Relaxed structures: amorphous Hf50Si34Zr16 oxide

A learned potential made each cell by melting and quenching, and DFT then relaxed it at 0 K.

A cell of the glass, with its volume free (Hf17O66Si11Zr5), relaxed in r2SCAN+rVV10:
99
Lattice="10.9943 0 0 0 10.9943 0 0 0 10.9943" pbc="T T T"
O 7.92 8.1 0.139
O 9.494 4.389 0.323
O 0.473 2.094 0.438
Si 7.864 4.505 0.41
O 7.253 2.983 0.624
O 8.885 0.874 0.705
Si 9.341 8.648 0.66
Hf 10.845 0.063 0.875
Hf 0.016 5.476 0.917
O 10.101 7.333 1.248
O 6.267 0.684 1.412
Si 5.126 8.704 1.443
O 7.436 5.373 1.71
O 3.87 7.722 1.659
O 3.361 1.909 1.874
O 1.396 4.511 1.871
O 1.058 9.439 1.906
O 9.484 9.598 1.972
Hf 1.576 2.599 2.094
O 4.426 10.056 2.079
Hf 7.79 1.689 2.173
O 6.463 8.336 2.234
O 0.294 0.975 2.658
Hf 2.767 8.933 2.829
Hf 4.703 0.908 2.889
O 10.1 5.595 2.99
Zr 7.39 6.801 3.105
Zr 10.693 8.195 3.173
O 6.269 2.138 3.513
O 9.174 3.007 3.501
O 1.601 7.54 3.755
O 8.503 0.543 3.891
O 2.665 10.699 3.957
O 1.452 2.57 4.131
Si 9.561 4.574 4.092
O 8.875 7.968 4.054
O 5.898 6.537 4.272
O 10.726 9.815 4.416
Hf 0.872 0.473 4.51
Si 9.043 1.841 4.708
O 3.961 2.615 4.665
O 8.103 5.118 4.659
O 3.918 8.486 4.725
O 5.082 0.215 4.825
Hf 8.741 9.789 5.267
Si 2.515 2.669 5.377
O 10.437 4.228 5.368
Zr 5.736 2.132 5.549
O 6.951 9.124 5.487
O 10.329 1.461 5.578
Hf 2.392 7.345 5.69
O 7.914 2.326 5.76
Hf 5.589 7.77 5.785
O 5.895 4.085 5.945
O 2.171 1.178 6.045
O 0.456 6.688 5.992
Si 7.261 4.883 6.092
Zr 3.648 10.418 6.102
O 2.208 3.949 6.3
O 1.978 9.067 6.374
O 7.01 6.397 6.728
O 9.823 8.971 6.718
O 4.017 6.813 6.886
O 8.539 0.135 6.996
Hf 0.482 4.756 6.957
O 4.671 1.296 7.161
O 8.202 4.316 7.31
O 4.766 9.177 7.261
Hf 9.044 2.165 7.593
Hf 10.926 7.619 7.756
O 10.801 3.16 7.98
O 10.077 5.81 8.134
O 1.609 6.275 8.102
O 2.937 10.863 8.277
Hf 8.108 6.164 8.492
Zr 9.447 10.093 8.504
Si 3.916 1.193 8.611
O 0.574 9.399 8.577
Hf 4.302 7.647 8.749
O 9.097 7.956 8.793
O 10.297 0.938 8.868
O 7.698 2.099 8.963
O 2.814 2.298 8.962
O 6.423 7.64 8.962
Si 1.935 9.97 9.274
Hf 0.917 2.274 9.494
O 2.881 8.716 9.592
O 7.454 10.199 9.593
Si 1.998 5.766 9.659
O 3.595 6.024 9.685
O 5.035 1.002 9.754
O 1.318 4.288 9.9
O 7.393 5.194 10.024
Si 6.88 8.74 10.078
O 1.434 0.052 10.388
Hf 6.889 1.095 10.405
O 10.04 9.614 10.574
O 1.071 6.651 10.658
O 5.445 8.945 10.835

A cell of the glass, with its volume free (Hf16O66Si11Zr6), relaxed in r2SCAN+rVV10:
99
Lattice="10.6433 0 0 0 10.6433 0 0 0 10.6433" pbc="T T T"
O 7.72 2.359 0.117
O 0.175 10.538 0.262
O 5.104 0.476 0.377
O 5.772 8.544 0.369
Si 6.331 10.071 0.461
O 4.057 3.228 0.596
Hf 0.728 8.649 0.592
Zr 8.908 0.506 0.791
O 7.092 6.442 0.792
O 2.222 1.286 1.138
O 8.958 4.614 1.115
Hf 6.886 4.082 1.215
O 10.46 2.284 1.341
Hf 8.991 6.773 1.311
O 2.496 5.194 1.615
O 9.4 8.739 1.571
O 0.511 6.869 1.745
Si 3.762 4.246 1.834
Zr 4.175 1.349 1.92
Hf 5.223 7.209 1.899
O 7.13 10.423 1.895
Si 9.812 3.593 2.066
O 5.072 5.159 2.077
O 6.065 2.624 2.421
O 1.221 9.404 2.493
Si 1.328 5.741 2.566
O 3.59 7.828 2.653
O 9.544 0.285 2.775
Hf 0.838 0.943 2.776
O 0.252 4.545 2.796
O 3.522 3.174 3.006
O 4.874 10.239 3.18
O 8.889 3.06 3.279
O 8.948 6.921 3.344
O 7.182 5.064 3.398
O 6.453 7.636 3.445
O 2.8 0.748 3.504
Hf 10.012 8.972 3.626
Zr 3 9.346 3.799
Zr 6.783 10.283 3.942
O 1.87 6.179 3.995
O 0.932 2.453 4.101
Si 7.511 6.528 4.072
Hf 6.553 3.241 4.369
O 8.308 9.139 4.686
O 0.478 10.487 4.699
O 7.221 1.311 4.929
Hf 2.934 2.448 4.88
O 0.321 7.894 4.982
Hf 10.022 3.481 5.066
O 4.914 2.07 5.151
Si 1.007 6.492 5.392
O 2.844 4.198 5.596
O 10.592 5.271 5.575
O 8.086 3.725 5.673
O 5.69 4.547 5.682
O 7.656 6.601 5.715
O 3.155 9.363 5.71
O 4.747 7.172 5.768
O 6.172 9.811 5.996
O 2.376 1.362 6.491
O 10.317 2.23 6.532
Zr 3.847 5.595 6.537
Hf 0.249 0.404 6.62
O 2.077 6.632 6.571
Hf 8.075 8.636 6.704
Zr 5.996 1.179 6.816
Hf 4.634 8.742 6.9
Hf 7.192 4.906 7.041
O 9.2 10.198 7.013
O 9.638 7.674 7.486
O 4.314 0.109 7.78
O 5.215 2.77 7.789
Si 2.899 0.902 7.959
O 6.504 8.228 8.031
O 5.394 5.482 8.067
O 7.372 1.261 8.187
O 8.096 3.687 8.362
O 2.843 4.765 8.405
O 1.453 0.242 8.458
O 10.622 5.412 8.468
O 3.915 7.708 8.5
O 7.986 6.171 8.707
Si 9.574 6.636 8.681
O 2.974 2.058 9.108
Si 8.232 2.293 9.125
Hf 4.414 3.722 9.236
Si 1.405 5.069 9.172
O 9.721 1.672 9.463
Hf 6.13 6.811 9.483
O 1.785 6.526 9.864
Si 3.156 7.42 9.894
Hf 1.082 1.751 10.124
O 1.138 3.775 10.091
O 9.862 7.359 10.139
O 6.049 4.522 10.174
O 7.65 10.197 10.176
O 4.323 6.545 10.642
O 2.612 8.754 10.613

A cell of the glass, with its volume free (Hf17O68Si12Zr5), relaxed in r2SCAN+rVV10:
102
Lattice="11.0179 0 0 0 11.0179 0 0 0 11.0179" pbc="T T T"
O 9.749 4.769 0.016
Hf 5.548 5.25 0.129
O 7.36 6.416 0.111
O 9.624 7.72 0.061
Si 9.308 0.349 0.295
O 8.513 1.771 0.423
O 6.053 0.331 0.523
O 4.954 3.409 0.675
O 3.826 5.917 0.734
O 0.957 6.657 0.695
Si 8.455 5.339 0.81
Zr 10.714 2.923 0.857
Hf 6.597 2.193 0.999
O 1.516 3.937 1.011
O 7.281 4.241 1.011
O 8.556 10.091 0.965
O 10.671 0.778 1.085
Hf 6.349 9.458 1.308
Hf 3.184 2.765 1.46
Hf 1.387 10.673 1.648
Zr 2.164 5.776 1.872
O 4.804 8.293 1.861
Hf 9.517 8.496 2.028
O 0.331 9.153 2.071
O 9.063 6.047 2.161
O 1.577 1.745 2.41
O 9.658 3.291 2.535
O 7.488 8.259 2.478
O 4.421 1.75 2.695
O 3.045 10.416 2.697
O 3.499 4.191 2.886
O 6.782 2.597 2.99
O 6.134 10.457 3.011
Si 4.324 7.689 3.263
O 0.583 5.789 3.412
O 2.775 7.206 3.37
Si 9.976 5.911 3.545
O 9.08 10.051 3.579
O 5.335 6.475 3.712
O 9.996 7.521 3.881
Zr 4.421 0.032 3.982
Si 1.315 1.904 4.048
Hf 4.95 3.299 4.014
Hf 8.386 3.265 4.054
O 10.981 1.121 4.306
Zr 7.42 9.221 4.378
O 1.192 3.464 4.498
O 4.536 8.776 4.513
O 6.596 4.496 4.633
O 9.282 4.999 4.658
O 2.62 1.334 4.808
Hf 1.049 7.432 4.855
O 0.789 9.365 4.895
Si 6.234 6.045 5.014
O 5.159 1.687 5.246
Hf 10.283 10.513 5.193
O 8.374 1.802 5.336
O 7.442 7.104 5.285
O 6.399 10.499 5.484
O 3.665 3.64 5.602
Si 2.077 4.003 5.752
O 8.806 9.176 5.914
O 1.868 5.567 6.044
O 3.596 10.545 5.998
Si 3.921 8.989 6.078
O 5.302 6.083 6.342
O 2.668 7.978 6.267
O 10.847 7.111 6.394
Hf 6.836 1.182 6.471
Hf 3.515 1.567 6.755
Hf 8.986 7.421 6.852
O 1.714 2.992 7.009
O 10.2 0.076 7.138
O 5.091 8.611 7.118
O 6.485 3.021 7.323
Si 5.403 7.081 7.64
O 5.148 0.749 7.705
Zr 2.252 6.592 7.901
O 7.675 0.181 8.121
O 6.936 7.13 8.15
Si 9.218 10.613 8.291
O 2.291 0.904 8.391
O 3.965 3.028 8.356
O 9.057 8.974 8.367
Si 5.589 3.195 8.648
O 4.14 6.725 8.592
O 9.356 6.509 8.71
O 1.074 7.645 8.966
Hf 1.815 3.015 9.052
O 1.423 5.039 9.05
O 5.755 4.668 9.326
Hf 5.94 0.056 9.45
O 9.665 0.006 9.785
O 6.14 2.109 9.791
Hf 8.083 7.82 9.753
O 4.096 10.518 9.805
Si 2.722 0.305 9.861
O 0.16 2.604 9.939
Hf 10.99 6.398 10.029
O 6.645 9.191 10.204
O 2.801 1.802 10.664
O 1.713 10.451 10.75

A cell of the glass, with its volume free (Hf17O66Si11Zr5), relaxed in r2SCAN+rVV10:
99
Lattice="11.015 0 0 0 11.015 0 0 0 11.015" pbc="T T T"
O 3.413 3.862 -0.001
Si 4.023 5.353 0.013
Hf 6.672 8.665 0.015
O 2.862 6.522 0.082
Si 10.288 1.683 0.293
Hf 10.046 9.34 0.443
O 7.94 10.196 0.439
O 0.754 8.253 0.666
Hf 2.777 8.493 0.872
O 8.818 1.534 0.958
O 5.123 5.397 1.162
O 9.133 7.924 1.417
Si 8.057 0.306 1.636
O 0.144 2.124 1.581
O 6.413 7.679 1.667
O 2.697 1.429 2.015
O 10.983 5.891 1.955
Si 6.158 6.168 2.121
O 6.68 0.833 2.237
O 7.558 5.396 2.269
O 3.707 7.559 2.338
Si 1.378 2.204 2.602
O 1.962 9.593 2.679
O 9.02 10.507 2.675
O 1.636 3.733 2.923
Zr 9.004 6.621 2.88
O 4.754 10.219 3.37
Hf 3.038 0.177 3.479
Zr 1.009 5.49 3.644
O 5.485 6.306 3.62
O 4.787 3.077 3.714
Si 3.812 6.945 3.803
O 1.239 1.311 4.046
Zr 6.053 1.471 3.988
O 3.218 5.382 4.009
O 1.945 7.4 4.086
O 7.987 7.954 4.132
Si 1.441 8.945 4.168
O 10.352 6.422 4.413
O 10.933 9.383 4.514
Hf 8.815 9.735 4.565
Si 4.085 4.124 4.68
O 7.453 2.409 4.86
O 8.024 5.512 5.133
O 4.308 7.783 5.098
O 2.318 9.991 5.134
O 6.91 10.629 5.09
O 4.302 0.842 5.15
O 9.582 0.518 5.287
O 0.481 4.409 5.303
Hf 5.029 9.666 5.302
Hf 6.481 6.586 5.527
O 5.108 4.955 5.656
Zr 0.484 0.341 5.893
O 3.186 3.443 5.893
Hf 9.763 5.396 6.155
O 6.386 8.461 6.344
Hf 8.654 2.039 6.387
O 10.729 2.127 6.69
O 0.98 7.824 6.673
O 8.961 9.353 6.703
Hf 1.246 3.452 6.89
O 1.957 1.373 7.064
Hf 3.999 1.424 7.124
O 8.729 3.877 7.152
O 5.031 10.554 7.183
O 2.715 5.853 7.316
Hf 7.191 10.05 7.441
O 9.321 6.754 7.465
O 5.179 2.859 7.63
Hf 4.367 4.673 7.564
O 6.126 5.947 7.58
O 7.75 0.892 7.653
O 0.002 4.648 7.839
Si 2.044 7.258 7.77
O 0.392 10.362 7.755
Hf 10.396 8.372 7.857
O 3.3 8.285 8.071
O 2.704 3.556 8.494
O 3.491 0.504 8.881
O 0.988 7.251 9.059
Hf 4.229 9.668 9.087
Zr 9.433 4.315 9.178
Si 6.513 5.781 9.169
O 6.318 9.627 9.188
Hf 1.455 0.237 9.279
O 7.428 4.528 9.469
O 4.865 5.446 9.576
O 9.655 8.847 9.657
O 6.953 7.106 9.912
O 10.01 2.625 10.038
Si 2.175 3.441 10.052
O 1.618 1.96 10.208
O 9.721 5.908 10.291
O 2.378 9.795 10.257
O 1.014 4.485 10.39
O 10.846 0.189 10.803
Hf 0.463 6.285 10.933
O 4.635 8.939 10.994

A cell of the glass, with its volume free (Hf16O66Si11Zr6), relaxed in r2SCAN+rVV10:
99
Lattice="10.7284 0 0 0 10.7284 0 0 0 10.7284" pbc="T T T"
Hf 4.858 8.027 0.121
Zr 1.122 6.713 0.249
O 10.139 0.928 0.312
Si 2.433 1.325 0.549
O 1.409 2.546 0.846
O 10.113 6.502 1.032
O 8.084 10.486 1.018
O 9.855 3.68 1.079
Hf 8.529 5.258 1.151
O 3.864 1.548 1.259
O 4.218 6.661 1.431
Si 0.931 9.396 1.428
O 2.022 10.653 1.447
O 5.158 9.534 1.493
Hf 8.625 1.687 1.598
O 1.897 5.297 1.691
Zr 5.623 2.915 1.776
O 7.523 3.543 1.925
O 1.612 7.996 1.927
O 6.539 1.225 1.967
O 7.297 6.353 2.231
O 10.3 9.663 2.237
Si 3.364 5.687 2.327
Hf 6.89 9.949 2.489
Hf 0.632 3.655 2.568
O 4.184 4.279 2.611
Zr 3.898 0.052 2.878
O 10.028 2.197 3.073
O 3.406 8.981 3.486
O 4.649 2.081 3.6
O 7.805 8.481 3.606
O 8.372 0.357 3.687
O 10.363 4.982 3.662
Si 7.218 6.91 3.742
O 2.133 3.097 3.759
O 3.051 6.142 3.866
Si 3.699 3.323 3.967
O 5.62 10.401 3.997
O 10.517 7.52 4.114
Hf 1.918 7.888 4.084
Hf 9.691 9.54 4.225
O 5.74 6.785 4.332
O 0.974 9.67 4.517
Si 9.885 6.123 4.711
O 8.275 6.177 4.714
O 7.342 3.417 4.774
O 3.128 0.319 4.861
Zr 8.964 2.265 4.891
O 4.26 4.088 5.261
O 10.116 0.455 5.749
O 10.519 3.203 5.717
Hf 4.367 6.25 5.683
Hf 4.804 10.331 5.779
O 2.586 7.596 5.945
O 9.178 8.863 6.206
Hf 1.545 10.688 6.153
Hf 6.121 3.23 6.321
O 10.328 6.119 6.276
O 5.019 8.272 6.381
O 5.099 1.417 6.495
O 7.81 1.709 6.545
O 1.875 1.813 6.842
O 5.757 5.228 6.808
Si 0.747 2.99 6.988
Hf 8.53 10.68 7.041
O 6.623 9.947 7.056
O 3.324 10.25 7.331
O 1.579 4.344 7.374
Zr 10.303 7.692 7.487
O 1.032 9.14 7.475
Si 6.026 8.541 7.648
O 3.845 6.424 7.729
O 4.155 3.283 8.011
O 7.157 7.462 7.979
Hf 2.939 8.203 8.05
O 10.539 2.49 8.211
Hf 3.988 1.402 8.298
O 6.785 3.547 8.26
O 1.283 6.749 8.619
Zr 4.962 4.982 8.768
Si 1.719 5.116 8.773
O 9.103 10.475 8.829
O 4.986 8.834 8.867
O 9.259 7.696 9.202
O 5.749 1.28 9.27
Si 6.689 2.591 9.566
Si 7.565 7.063 9.563
O 2.53 1.092 9.701
O 3.055 5.071 9.684
O 0.563 4.688 9.85
O 5.868 6.52 9.903
O 8.11 5.583 10.016
Hf 10.456 2.682 10.143
O 2.97 8.03 10.12
O 8.157 2.375 10.257
O 5.693 3.534 10.539
Hf 9.223 9.502 10.484
O 7.387 8.333 10.626
O 0.472 8.922 10.659

A cell of the glass, with its volume free (Hf17O68Si12Zr5), relaxed in r2SCAN+rVV10:
102
Lattice="10.8852 0 0 0 10.8852 0 0 0 10.8852" pbc="T T T"
Si 7.332 3 0.045
O 2.772 9.654 0.083
O 9.134 9.741 0.152
Hf 3.866 6.308 0.313
O 3.016 1.418 0.428
O 7.922 4.523 0.428
Si 7.552 9.866 0.719
O 10.471 5.094 0.777
O 0.572 10.268 1.021
O 6.333 2.626 1.241
Si 0.865 6.027 1.226
Hf 7.419 6.523 1.296
O 7.146 8.457 1.35
Hf 9.876 0.683 1.433
O 0.653 7.579 1.614
O 5.103 10.714 1.572
O 7.842 0.116 1.838
O 3.609 7.777 1.817
Hf 1.954 9.059 1.874
O 3.992 5.265 2.046
Si 2.823 1.545 2.059
O 9.808 2.473 2.19
O 1.81 2.734 2.44
Zr 6.028 1.2 2.548
O 1.244 5.173 2.569
O 2.417 0.121 2.797
O 4.156 2.131 2.842
Hf 10.149 4.248 2.777
O 9.02 6.098 2.795
O 6.353 6.138 2.915
O 10.355 10.859 3.343
Hf 3.045 4.118 3.374
Hf 4.545 6.921 3.478
O 8.442 8.509 4.05
O 7.371 0.913 4.125
O 8.181 3.538 4.081
O 5.344 8.652 4.136
O 1.733 8.773 4.107
Si 9.077 7 4.161
Hf 1.334 0.031 4.574
O 4.875 4.034 4.559
O 10.774 4.208 4.624
O 3.138 5.98 4.564
O 10.594 7.103 4.667
Hf 9.024 10.409 4.845
O 0.804 1.802 4.994
Si 8.059 2.151 4.971
Zr 6.674 4.672 5.113
O 8.052 6.35 5.264
Si 0.719 8.198 5.283
O 2.428 3.733 5.353
O 5.46 6.369 5.425
Zr 6.674 8.105 5.426
Si 0.86 3.299 5.508
O 10.801 9.64 5.588
O 9.247 1.368 5.698
O 2.712 0.145 5.997
O 6.932 2.64 6.016
O 7.678 9.773 6.241
Zr 3.903 5.019 6.337
O 1.228 7.684 6.714
O 0.452 3.459 7.054
O 5.911 4.441 7.077
O 5.102 0.28 7.298
O 5.905 8.359 7.282
Si 3.517 10.643 7.32
O 3.434 8.99 7.373
O 2.264 5.336 7.706
Hf 5.919 2.189 7.79
O 4.005 3.044 7.752
O 4.658 6.42 7.894
O 7.611 0.978 8.201
Si 1.054 4.338 8.247
Si 4.485 8.058 8.239
Hf 6.915 9.909 8.234
O 10.776 0.138 8.404
Hf 1.519 7.187 8.59
O 7.889 5.847 8.705
O 8.503 8.832 8.748
O 2.856 0.273 8.77
O 0.139 5.65 8.761
O 9.58 3.461 8.889
Hf 9.479 1.524 8.993
Zr 6.063 5.32 8.972
O 5.142 9.123 9.328
O 6.698 3.34 9.426
O 1.556 3.368 9.411
O 3.295 7.511 9.428
O 5.024 1.499 9.633
O 0.222 8.533 9.58
Hf 3.443 2.814 9.672
Hf 9.349 5.146 9.842
Hf 1.115 10.694 9.944
Si 9.487 8.504 9.974
O 4.257 4.542 10.157
O 6.724 10.439 10.362
Hf 4.509 10.659 10.549
O 10.841 1.33 10.587
O 9.072 7.118 10.727
O 8.422 1.822 10.767
O 1.884 6.03 10.845
O 5.896 6.469 10.78
